Relaxed structures: F-43m ZnS(100) on Pm-3m LaAlO3(100)

4 cells of ZnS(100) on 4 of LaAlO3(100), with [011] along [010]; the film is strained by −0.6% and −0.6% in the plane and +0.8% along its normal. The learned potential PET-MAD placed the film on the substrate, for up to three pairs of terminations. DFT then relaxed up to 6 Å on each side of the interface, with the rest of the substrate held and the rest of the film rigid, and the same atoms of each slab alone.

The interface (20 Al, 20 La, 60 O, 28 S and 28 Zn atoms), relaxed in r2SCAN+rVV10:
156
Lattice="7.5497 0 0 0 7.5497 0 0 0 50.4" pbc="T T F"
O 3.663 2.019 7.049
O 3.662 5.53 7.05
Al 5.663 1.917 7.104
O 0.111 2.016 7.051
O 0.109 5.532 7.05
Al 5.663 5.633 7.104
O 5.662 7.549 7.062
Al 1.887 1.713 7.21
O 5.663 3.774 7.151
Al 1.886 5.838 7.21
O 1.888 0 7.34
La 3.849 0.001 8.931
La 7.475 0.002 8.93
O 5.661 1.831 8.947
La 3.841 3.777 8.925
La 7.483 3.776 8.925
O 5.661 5.715 8.947
O 1.887 2.134 8.954
O 1.887 5.41 8.953
O 1.886 7.548 10.719
Al 1.888 1.913 10.837
O 3.782 1.868 10.835
O 7.543 1.874 10.835
O 5.661 3.774 10.804
Al 1.888 5.634 10.837
O 3.781 5.678 10.834
O 7.543 5.672 10.834
Al 5.662 1.879 10.855
Al 5.662 5.668 10.855
O 5.666 7.549 10.864
O 1.892 3.774 10.971
La 0 0 12.717
La 3.775 0 12.717
O 1.887 1.887 12.717
O 5.662 1.887 12.717
La 0 3.775 12.717
La 3.775 3.775 12.717
O 1.887 5.662 12.717
O 5.662 5.662 12.717
O 1.887 0 14.605
O 5.662 0 14.605
O 0 1.887 14.605
Al 1.887 1.887 14.605
O 3.775 1.887 14.605
Al 5.662 1.887 14.605
O 1.887 3.775 14.605
O 5.662 3.775 14.605
O 0 5.662 14.605
Al 1.887 5.662 14.605
O 3.775 5.662 14.605
Al 5.662 5.662 14.605
La 0 0 16.492
La 3.775 0 16.492
O 1.887 1.887 16.492
O 5.662 1.887 16.492
La 0 3.775 16.492
La 3.775 3.775 16.492
O 1.887 5.662 16.492
O 5.662 5.662 16.492
O 1.887 0 18.38
O 5.662 0 18.38
O 0 1.887 18.38
Al 1.887 1.887 18.38
O 3.775 1.887 18.38
Al 5.662 1.887 18.38
O 1.887 3.775 18.38
O 5.662 3.775 18.38
O 0 5.662 18.38
Al 1.887 5.662 18.38
O 3.775 5.662 18.38
Al 5.662 5.662 18.38
O 5.666 1.833 20.267
O 1.886 2.014 20.281
La 0.003 3.779 20.271
La 3.771 3.779 20.272
O 1.889 5.54 20.262
O 5.662 5.713 20.286
La 3.79 7.545 20.257
La 7.531 7.544 20.255
O 1.87 7.547 21.866
O 5.648 3.757 22.07
Al 1.888 5.701 22.137
Al 1.889 1.857 22.162
O 3.792 1.877 22.186
Al 5.662 1.909 22.154
O 7.535 1.907 22.198
Al 5.662 5.638 22.208
O 0.015 5.663 22.169
O 3.761 5.694 22.167
O 5.678 0.023 22.252
O 1.901 3.79 22.353
La 0.036 0.028 24.001
La 3.755 0.017 24.004
O 1.896 1.492 23.977
O 1.888 6.098 24.049
La 0.042 3.801 24.088
La 3.723 3.788 24.095
O 5.661 5.556 24.053
O 5.658 1.944 24.227
O 1.882 3.838 25.318
Zn 1.886 5.552 26.128
Zn 5.663 1.902 26.244
S 3.969 5.873 26.848
S 7.353 5.873 26.848
S 0.183 1.962 26.873
S 3.594 1.966 26.876
Zn 3.783 3.935 28.188
Zn 7.544 3.934 28.184
Zn 3.782 0.118 28.301
Zn 7.541 0.118 28.301
S 1.888 3.927 29.549
S 1.887 0.129 29.622
S 5.661 0.143 29.644
S 5.664 3.902 29.564
Zn 1.888 2.045 30.933
Zn 1.888 5.784 30.949
Zn 5.663 5.778 30.944
Zn 5.663 2.043 30.954
S 0.001 2.025 32.297
S 3.775 2.025 32.297
S 0.001 5.8 32.297
S 3.775 5.8 32.297
Zn 0.001 0.138 33.65
Zn 3.775 0.138 33.65
Zn 0.001 3.913 33.65
Zn 3.775 3.913 33.65
S 1.888 0.138 35.003
S 5.663 0.138 35.003
S 1.888 3.913 35.003
S 5.663 3.913 35.003
Zn 1.888 2.025 36.356
Zn 5.663 2.025 36.356
Zn 1.888 5.8 36.356
Zn 5.663 5.8 36.356
S 0.001 2.025 37.709
S 3.775 2.025 37.709
S 0.001 5.8 37.709
S 3.775 5.8 37.709
Zn 0.002 0.138 39.04
Zn 3.776 3.913 39.04
Zn 3.776 0.138 39.06
Zn 0.001 3.913 39.06
S 1.874 0.135 40.408
S 5.679 0.135 40.409
S 1.904 3.91 40.409
S 5.649 3.91 40.408
Zn 1.89 2.023 41.771
Zn 5.666 2.023 41.771
Zn 1.891 5.798 41.771
Zn 5.665 5.798 41.771
S 3.777 1.803 43.169
S 0.003 2.24 43.173
S 0.003 5.578 43.169
S 3.778 6.015 43.173
Zn 0.004 0.134 43.377
Zn 3.779 3.908 43.377

The strained slab of F-43m ZnS(100) alone (28 S and 28 Zn atoms), relaxed in r2SCAN+rVV10:
56
Lattice="7.5497 0 0 0 7.5497 0 0 0 30.24" pbc="T T F"
Zn 5.661 2.023 6.723
Zn 1.886 5.797 6.723
S 0.221 2.023 6.943
S 3.55 2.023 6.944
S 3.996 5.798 6.943
S 7.325 5.798 6.944
Zn -0.001 0.136 8.342
Zn 3.774 0.135 8.342
Zn -0.001 3.91 8.342
Zn 3.774 3.911 8.342
S 1.887 0.123 9.713
S 5.662 0.147 9.713
S 1.887 3.922 9.713
S 5.662 3.897 9.713
Zn 1.889 2.022 11.056
Zn 5.664 2.022 11.073
Zn 1.889 5.797 11.073
Zn 5.664 5.797 11.056
S 0.001 2.022 12.416
S 3.776 2.022 12.416
S 0.001 5.797 12.416
S 3.776 5.797 12.416
Zn 0.001 0.134 13.769
Zn 3.776 0.134 13.769
Zn 0.001 3.909 13.769
Zn 3.776 3.909 13.769
S 1.889 0.134 15.122
S 5.664 0.134 15.122
S 1.889 3.909 15.122
S 5.664 3.909 15.122
Zn 1.889 2.022 16.475
Zn 5.664 2.022 16.475
Zn 1.889 5.797 16.475
Zn 5.664 5.797 16.475
S 0.001 2.022 17.828
S 3.776 2.022 17.828
S 0.001 5.797 17.828
S 3.776 5.797 17.828
Zn 0.003 0.135 19.159
Zn 3.777 0.135 19.179
Zn 0.002 3.91 19.179
Zn 3.777 3.909 19.159
S 1.875 0.132 20.528
S 5.679 0.132 20.529
S 1.905 3.907 20.529
S 5.65 3.907 20.528
Zn 1.891 2.019 21.89
Zn 5.667 2.02 21.89
Zn 1.892 5.795 21.89
Zn 5.665 5.794 21.89
S 3.778 1.8 23.288
S 0.004 2.237 23.293
S 0.004 5.575 23.288
S 3.779 6.012 23.293
Zn 0.005 0.131 23.497
Zn 3.78 3.905 23.497

The interface (20 Al, 20 La, 60 O, 28 S and 28 Zn atoms), relaxed in r2SCAN+rVV10:
156
Lattice="7.5497 0 0 0 7.5497 0 0 0 51.2" pbc="T T F"
O 5.663 3.775 6.886
O 1.887 1.883 8.191
La 3.934 3.773 8.179
La 7.397 3.777 8.177
O 1.878 5.673 8.192
O 5.656 1.515 8.34
O 5.662 6.032 8.341
La 3.807 -0.001 8.459
La 7.521 7.549 8.459
O 5.663 3.773 9.971
Al 1.887 1.929 10.122
Al 1.886 5.62 10.123
O 1.889 0 10.157
O 0 1.873 10.172
O 3.774 1.874 10.175
Al 5.662 1.863 10.201
O 0 5.674 10.177
O 3.774 5.673 10.173
Al 5.662 5.685 10.202
O 1.887 3.775 10.257
O 5.662 7.548 10.463
La 0.033 0.003 12.095
La 3.739 0.002 12.094
O 1.886 1.855 12.071
O 5.664 2.01 12.073
La 0.015 3.777 12.064
La 3.756 3.777 12.063
O 5.661 5.537 12.072
O 1.888 5.694 12.071
O 1.887 0 13.96
O 5.662 0 13.96
O 0 1.887 13.96
Al 1.887 1.887 13.96
O 3.775 1.887 13.96
Al 5.662 1.887 13.96
O 1.887 3.775 13.96
O 5.662 3.775 13.96
O 0 5.662 13.96
Al 1.887 5.662 13.96
O 3.775 5.662 13.96
Al 5.662 5.662 13.96
La 0 0 15.847
La 3.775 0 15.847
O 1.887 1.887 15.847
O 5.662 1.887 15.847
La 0 3.775 15.847
La 3.775 3.775 15.847
O 1.887 5.662 15.847
O 5.662 5.662 15.847
O 1.887 0 17.735
O 5.662 0 17.735
O 0 1.887 17.735
Al 1.887 1.887 17.735
O 3.775 1.887 17.735
Al 5.662 1.887 17.735
O 1.887 3.775 17.735
O 5.662 3.775 17.735
O 0 5.662 17.735
Al 1.887 5.662 17.735
O 3.775 5.662 17.735
Al 5.662 5.662 17.735
La 0 0 19.622
La 3.775 0 19.622
O 1.887 1.887 19.622
O 5.662 1.887 19.622
La 0 3.775 19.622
La 3.775 3.775 19.622
O 1.887 5.662 19.622
O 5.662 5.662 19.622
O 5.653 3.775 21.393
O 1.879 0.001 21.478
Al 1.894 1.879 21.497
O 3.773 1.863 21.475
Al 5.657 1.914 21.523
O 1.895 3.776 21.53
Al 5.668 5.637 21.523
O 0.003 5.671 21.474
Al 1.881 5.672 21.497
O 5.67 0.001 21.627
O 0.005 1.881 21.552
O 3.771 5.686 21.553
La 3.706 0.018 23.411
O 1.962 1.838 23.404
O 5.587 2.124 23.426
La 0.066 3.788 23.401
La 3.711 3.764 23.401
O 5.739 5.428 23.426
O 1.814 5.714 23.405
La 0.07 7.534 23.412
O 5.661 0.002 25.017
O 7.476 2 25.129
O 1.887 3.776 25.148
O 3.851 5.548 25.13
O 1.889 0.001 25.229
Al 5.731 1.71 25.215
Al 5.594 5.843 25.215
Al 1.752 1.919 25.288
Al 2.025 5.633 25.288
O 3.957 2.093 25.4
O 7.368 5.463 25.401
Zn 3.792 2.02 27.326
Zn 7.534 5.556 27.326
S 1.688 1.909 27.878
S 5.905 1.911 27.894
S 2.09 5.662 27.878
S 5.422 5.667 27.895
Zn 1.89 0.011 29.214
Zn 5.665 0.015 29.241
Zn 1.888 3.786 29.247
Zn 5.663 3.789 29.27
S 3.771 0.029 30.594
S 0.006 3.804 30.613
S 3.771 3.772 30.613
S 0.008 7.547 30.593
Zn 0.003 1.894 31.946
Zn 3.776 5.682 31.946
Zn 3.776 1.893 31.967
Zn 0.003 5.683 31.967
S 1.889 1.901 33.308
S 5.664 1.901 33.308
S 1.889 5.675 33.308
S 5.664 5.675 33.308
Zn 1.889 0.013 34.661
Zn 5.664 0.013 34.661
Zn 1.889 3.788 34.661
Zn 5.664 3.788 34.661
S 0.002 0.013 36.014
S 3.777 0.013 36.014
S 0.002 3.788 36.014
S 3.777 3.788 36.014
Zn 0.002 1.901 37.367
Zn 3.777 1.901 37.367
Zn 0.002 5.675 37.367
Zn 3.777 5.675 37.367
S 1.889 1.901 38.72
S 5.664 1.901 38.72
S 1.889 5.675 38.72
S 5.664 5.675 38.72
Zn 1.89 0.014 40.071
Zn 5.665 0.013 40.051
Zn 1.891 3.788 40.051
Zn 5.665 3.788 40.071
S 3.793 0.011 41.421
S 7.538 0.01 41.42
S 0.018 3.786 41.421
S 3.763 3.785 41.42
Zn 0.004 1.898 42.782
Zn 3.78 1.898 42.782
Zn 0.005 5.673 42.782
Zn 3.779 5.673 42.782
S 1.891 1.678 44.18
S 5.667 2.116 44.184
S 5.666 5.453 44.18
S 1.892 5.891 44.184
Zn 5.668 0.009 44.388
Zn 1.893 3.784 44.388

The interface (20 Al, 20 La, 60 O, 28 S and 28 Zn atoms), relaxed in r2SCAN+rVV10:
156
Lattice="7.5497 0 0 0 7.5497 0 0 0 51.84" pbc="T T F"
O 0.111 2.016 6.812
O 3.663 2.019 6.811
O 0.109 5.532 6.812
O 3.662 5.53 6.811
O 5.662 7.549 6.823
Al 5.663 1.917 6.866
O 5.663 3.774 6.912
Al 5.663 5.633 6.866
Al 1.887 1.713 6.971
Al 1.886 5.838 6.972
O 1.888 0 7.101
La 3.849 0.001 8.692
La 7.475 0.002 8.692
O 5.661 1.831 8.708
O 1.887 2.134 8.715
La 3.841 3.777 8.686
La 7.483 3.776 8.687
O 1.887 5.41 8.714
O 5.661 5.715 8.708
O 1.886 7.548 10.481
Al 1.888 1.913 10.598
O 3.782 1.868 10.596
Al 5.662 1.879 10.617
O 7.543 1.874 10.596
O 5.661 3.774 10.566
Al 1.888 5.634 10.598
O 3.781 5.678 10.595
Al 5.662 5.668 10.616
O 7.543 5.672 10.596
O 5.666 7.549 10.626
O 1.892 3.774 10.732
La 0 0 12.479
La 3.775 0 12.479
O 1.887 1.887 12.479
O 5.662 1.887 12.479
La 0 3.775 12.479
La 3.775 3.775 12.479
O 1.887 5.662 12.479
O 5.662 5.662 12.479
O 1.887 0 14.366
O 5.662 0 14.366
O 0 1.887 14.366
Al 1.887 1.887 14.366
O 3.775 1.887 14.366
Al 5.662 1.887 14.366
O 1.887 3.775 14.366
O 5.662 3.775 14.366
O 0 5.662 14.366
Al 1.887 5.662 14.366
O 3.775 5.662 14.366
Al 5.662 5.662 14.366
La 0 0 16.254
La 3.775 0 16.254
O 1.887 1.887 16.254
O 5.662 1.887 16.254
La 0 3.775 16.254
La 3.775 3.775 16.254
O 1.887 5.662 16.254
O 5.662 5.662 16.254
O 1.887 0 18.141
O 5.662 0 18.141
O 0 1.887 18.141
Al 1.887 1.887 18.141
O 3.775 1.887 18.141
Al 5.662 1.887 18.141
O 1.887 3.775 18.141
O 5.662 3.775 18.141
O 0 5.662 18.141
Al 1.887 5.662 18.141
O 3.775 5.662 18.141
Al 5.662 5.662 18.141
La 0.001 0.001 20.021
La 3.774 0.001 20.012
O 1.899 1.814 20.031
O 5.655 1.99 20.045
La 3.788 3.776 20.039
La 7.534 3.776 20.022
O 5.657 5.561 20.045
O 1.898 5.737 20.031
O 5.638 0.001 21.727
O 1.863 3.777 21.753
O 0 1.857 21.923
Al 1.894 1.909 21.914
Al 1.894 5.644 21.914
O 0 5.695 21.924
O 1.918 0.002 22.016
O 3.783 1.915 21.965
Al 5.664 1.888 21.965
O 3.783 5.638 21.964
Al 5.664 5.664 21.966
O 5.71 3.776 22.135
La 0.014 0.003 23.729
La 3.84 0.001 23.71
O 1.854 2.09 23.78
La 0.098 3.778 23.802
O 1.857 5.465 23.78
O 5.69 1.581 23.861
La 3.603 3.777 23.942
O 5.689 5.972 23.861
S 1.985 0.005 26.032
O 2.144 3.78 26.046
S 5.768 3.782 26.069
Zn 2.064 2.118 26.979
Zn 2.064 5.443 26.978
Zn 5.824 2.266 27.694
Zn 5.824 5.302 27.692
S 0.268 1.906 28.645
S 0.267 5.664 28.643
S 3.841 1.891 28.659
S 3.841 5.68 28.657
Zn 0.196 0.01 29.988
Zn 3.924 0.01 30.012
Zn 0.192 3.786 30.023
Zn 3.915 3.786 30.016
S 5.839 0.011 31.337
S 2.053 0.01 31.381
S 2.055 3.786 31.386
S 5.828 3.785 31.354
Zn 2.057 1.898 32.714
Zn 5.832 1.898 32.714
Zn 2.057 5.673 32.714
Zn 5.832 5.673 32.714
S 0.17 1.898 34.067
S 3.944 1.898 34.067
S 0.17 5.673 34.067
S 3.944 5.673 34.067
Zn 0.17 0.011 35.42
Zn 3.944 0.011 35.42
Zn 0.17 3.786 35.42
Zn 3.944 3.786 35.42
S 2.057 0.011 36.773
S 5.832 0.011 36.773
S 2.057 3.786 36.773
S 5.832 3.786 36.773
Zn 2.057 1.898 38.126
Zn 5.832 1.898 38.126
Zn 2.057 5.673 38.126
Zn 5.832 5.673 38.126
S 0.17 1.896 39.49
S 3.945 1.895 39.462
S 0.17 5.67 39.462
S 3.945 5.67 39.49
Zn 3.947 0.033 40.828
Zn 0.173 3.808 40.828
Zn 3.947 3.758 40.827
Zn 0.173 7.533 40.827
S 2.06 0.008 42.191
S 5.835 0.005 42.19
S 2.06 3.78 42.19
S 5.835 3.783 42.191
Zn 1.613 1.896 43.467
Zn 6.277 1.894 43.466
Zn 2.503 5.669 43.466
Zn 5.388 5.671 43.467
S 0.169 1.893 45.079
S 3.944 5.668 45.079

The strained slab of F-43m ZnS(100) alone (28 S and 28 Zn atoms), relaxed in r2SCAN+rVV10:
56
Lattice="7.5497 0 0 0 7.5497 0 0 0 33.6" pbc="T T F"
S 2.074 0.03 7.118
S 5.849 3.805 7.118
Zn 2.076 1.463 8.745
Zn 5.851 2.372 8.745
Zn 5.851 5.238 8.745
Zn 2.076 6.147 8.745
S 0.189 1.918 10.027
S 3.963 1.918 10.027
S 0.188 5.693 10.027
S 3.963 5.693 10.027
Zn 0.165 0.031 11.391
Zn 3.989 0.031 11.391
Zn 0.214 3.806 11.391
Zn 3.94 3.806 11.391
S 2.077 0.03 12.733
S 5.852 3.805 12.732
S 5.852 0.03 12.753
S 2.078 3.805 12.753
Zn 2.08 1.917 14.094
Zn 5.854 1.917 14.094
Zn 2.08 5.692 14.094
Zn 5.854 5.692 14.094
S 0.192 1.917 15.447
S 3.967 1.917 15.447
S 0.192 5.692 15.447
S 3.967 5.692 15.447
Zn 0.192 0.03 16.8
Zn 3.967 0.03 16.8
Zn 0.192 3.804 16.8
Zn 3.967 3.804 16.8
S 2.08 0.03 18.153
S 5.854 0.03 18.153
S 2.08 3.804 18.153
S 5.854 3.804 18.153
Zn 2.08 1.917 19.506
Zn 5.854 1.917 19.506
Zn 2.08 5.692 19.506
Zn 5.854 5.692 19.506
S 3.968 1.914 20.842
S 0.193 5.689 20.842
S 0.192 1.915 20.87
S 3.967 5.689 20.87
Zn 0.195 0.002 22.206
Zn 3.97 0.052 22.208
Zn 0.195 3.827 22.208
Zn 3.97 3.777 22.206
S 2.082 0.027 23.571
S 5.858 0.024 23.57
S 2.083 3.799 23.57
S 5.857 3.802 23.571
Zn 1.636 1.915 24.847
Zn 6.3 1.913 24.846
Zn 2.525 5.688 24.846
Zn 5.411 5.689 24.847
S 0.192 1.912 26.459
S 3.967 5.687 26.459
